Relaxed structures: R-3m Sr3P2O8(01-12) on F-43m ZnS(110)

1 cell of Sr3P2O8(01-12) on 2 of ZnS(110), with [2-1-10] along [001]; the film is strained by +4.4% and +0.1% in the plane and −1.3% along its normal. The learned potential PET-MAD placed the film on the substrate, for up to three pairs of terminations. DFT then relaxed up to 6 Å on each side of the interface, with the rest of the substrate held and the rest of the film rigid, and the same atoms of each slab alone.

The interface (40 O, 10 P, 20 S, 15 Sr and 20 Zn atoms), relaxed in r2SCAN+rVV10:
105
Lattice="0 5.3705 0 -7.595 0 0 0 0 53.76" pbc="T T F"
S -3.799 4.121 7.257
S -0.002 4.121 7.257
Zn -5.699 3.067 7.822
Zn -1.902 3.067 7.822
Zn -7.593 5.366 9.197
Zn -3.796 5.366 9.197
S -5.695 1.343 9.299
S -1.898 1.343 9.299
Zn -5.695 2.696 11.205
Zn -1.898 2.696 11.205
S -7.594 4.047 11.156
S -3.796 4.047 11.156
Zn -3.798 0 13.076
Zn 0 0 13.076
S -5.696 1.343 13.076
S -1.899 1.343 13.076
Zn -5.696 2.685 14.974
Zn -1.899 2.685 14.974
S -3.798 4.028 14.974
S 0 4.028 14.974
Zn -3.798 0 16.873
Zn 0 0 16.873
S -5.696 1.343 16.873
S -1.899 1.343 16.873
Zn -5.696 2.685 18.772
Zn -1.899 2.685 18.772
S -3.798 4.028 18.772
S 0 4.028 18.772
S -5.701 1.316 20.64
Zn -3.774 0.008 20.658
S -1.891 1.358 20.679
Zn -0.021 5.359 20.689
Zn -5.74 2.727 22.47
S -3.773 3.969 22.52
S -0.02 4.058 22.626
Zn -1.846 2.611 22.654
Zn -3.936 0.097 24.206
S -5.731 1.542 24.405
Zn -7.473 0.031 24.543
S -1.883 1.244 24.525
O -4.419 4.68 26.044
O -6.972 4.617 26.353
Sr -3.763 2.285 26.462
P -5.596 4.803 27.04
O -5.524 0.77 27.818
O -2.265 0.892 27.921
Sr -0.097 2.308 27.931
O -2.254 3.655 27.884
O -5.44 3.639 28.064
P -2.078 4.949 28.703
O -0.667 4.931 29.331
Sr -3.703 2.264 29.735
O -3.184 4.934 29.805
O -6.573 2.23 30.224
Sr -6.006 4.937 30.316
O -1.466 2.244 30.701
P -0.067 2.24 31.331
O -4.321 0.989 31.974
O -4.345 3.516 31.974
Sr -2.115 4.926 32.092
O -7.491 0.98 32.218
O -7.498 3.506 32.212
P -4.165 2.253 32.858
O -2.769 2.248 33.502
Sr -5.823 4.929 33.816
O -5.274 2.259 33.933
O -1.026 4.913 34.403
Sr -0.48 2.249 34.523
O -3.532 4.942 34.841
P -2.135 4.927 35.48
O -6.411 0.831 36.124
O -6.386 3.674 36.124
Sr -4.18 2.241 36.241
O -1.968 0.821 36.362
O -1.961 3.665 36.367
P -6.23 4.938 37.008
O -4.835 4.934 37.651
Sr -0.293 2.244 37.965
O -7.339 4.944 38.083
O -3.091 2.228 38.553
Sr -2.545 4.934 38.672
O -5.597 2.257 38.99
P -4.2 2.242 39.63
O -0.856 0.989 40.273
O -0.881 3.516 40.273
Sr -6.245 4.926 40.391
O -4.026 0.98 40.517
O -4.034 3.506 40.512
P -0.7 2.253 41.157
O -6.907 2.26 41.807
O -1.803 2.259 42.246
Sr -2.353 4.925 42.221
Sr -4.656 2.203 42.734
O -5.163 4.882 42.714
O -0.054 4.966 43.205
P -6.242 4.952 43.843
O -3.085 0.937 44.358
Sr -0.635 2.164 44.464
O -6.029 0.906 44.611
O -6.073 3.664 44.692
O -2.679 3.828 44.747
P -2.72 5.23 45.467
O -1.363 0.293 45.997
Sr -4.423 2.416 46.021
O -3.841 5.196 46.516

The strained slab of R-3m Sr3P2O8(01-12) alone (40 O, 10 P and 15 Sr atoms), relaxed in r2SCAN+rVV10:
65
Lattice="0 5.3705 0 -7.595 0 0 0 0 33.6" pbc="T T F"
O -4.536 4.639 6.524
Sr -3.928 2.093 7.008
O -7.009 4.226 7.065
P -5.643 4.636 7.585
O -5.653 0.671 8.301
O -2.288 0.832 8.356
O -2.327 3.591 8.43
Sr -0.122 2.329 8.602
O -5.281 3.556 8.691
P -2.113 4.914 9.2
O -0.702 4.9 9.833
Sr -3.693 2.279 10.302
O -3.19 4.978 10.33
O -6.532 2.222 10.811
Sr -5.995 4.936 10.819
O -1.43 2.24 11.223
P -0.047 2.236 11.893
O -4.321 0.985 12.532
O -4.346 3.512 12.532
Sr -2.115 4.923 12.65
O -7.491 0.976 12.776
O -7.498 3.502 12.771
P -4.165 2.249 13.416
O -2.77 2.245 14.06
Sr -5.823 4.925 14.374
O -5.274 2.255 14.491
O -1.027 4.91 14.961
Sr -0.48 2.245 15.081
O -3.532 4.938 15.399
P -2.135 4.923 16.039
O -6.411 0.827 16.682
O -6.386 3.67 16.682
Sr -4.181 2.237 16.799
O -1.969 0.817 16.92
O -1.961 3.662 16.925
P -6.23 4.935 17.566
O -4.835 4.93 18.209
Sr -0.293 2.24 18.523
O -7.34 4.94 18.641
O -3.092 2.224 19.111
Sr -2.546 4.93 19.23
O -5.597 2.253 19.548
P -4.2 2.238 20.188
O -0.856 0.985 20.831
O -0.881 3.512 20.831
Sr -6.246 4.923 20.949
O -4.027 0.976 21.075
O -4.034 3.502 21.07
P -0.7 2.249 21.715
O -6.907 2.256 22.365
O -1.803 2.255 22.804
Sr -2.353 4.922 22.779
Sr -4.656 2.199 23.292
O -5.163 4.878 23.272
O -0.055 4.962 23.763
P -6.242 4.948 24.401
O -3.085 0.933 24.916
Sr -0.635 2.16 25.022
O -6.029 0.902 25.169
O -6.073 3.661 25.25
O -2.679 3.824 25.305
P -2.72 5.227 26.025
O -1.364 0.29 26.555
Sr -4.423 2.413 26.579
O -3.842 5.193 27.073
